Relaxed surfaces of CaOF (C2/m)

Miller indices refer to the conventional cell with roughly a = 6.2 Å, b = 4.2 Å, c = 6.0 Å, beta = 93.9°. A slab's termination, or an adsorbate's site, needn't be the most stable one. Unless it was free, the lattice is the bulk crystal's, which may come from another functional.

A (201) slab (10 Ca, 10 F and 10 O atoms), relaxed in r2SCAN+rVV10:
30
Lattice="4.185 0 0 2.0925 6.9841 0 0 0 26.7323" pbc="T T F"
F 4.185 1.481 7.521
Ca 2.092 0.478 7.872
O 2.833 5.574 8.106
O 5.537 5.574 8.106
Ca 4.185 3.678 8.555
F 2.092 2.566 8.821
F 2.092 0.102 10.143
Ca 2.092 6.009 10.304
O 3.445 4.115 10.75
O 4.925 4.115 10.75
Ca 2.092 2.208 11.184
F 4.185 1.138 11.389
F 2.092 5.656 12.727
Ca 4.185 4.614 12.954
O 1.352 2.692 13.366
O 2.833 2.692 13.366
Ca 4.185 0.771 13.778
F 4.185 6.712 14.006
F 4.185 4.247 15.343
Ca 2.092 3.176 15.548
O 0.74 1.27 15.982
O 3.445 1.27 15.982
Ca 4.185 6.359 16.429
F 2.092 5.282 16.59
F 2.092 2.819 17.912
Ca 4.185 1.707 18.177
O 3.444 6.794 18.627
O 4.926 6.794 18.627
Ca 2.092 4.907 18.861
F 4.185 3.904 19.211
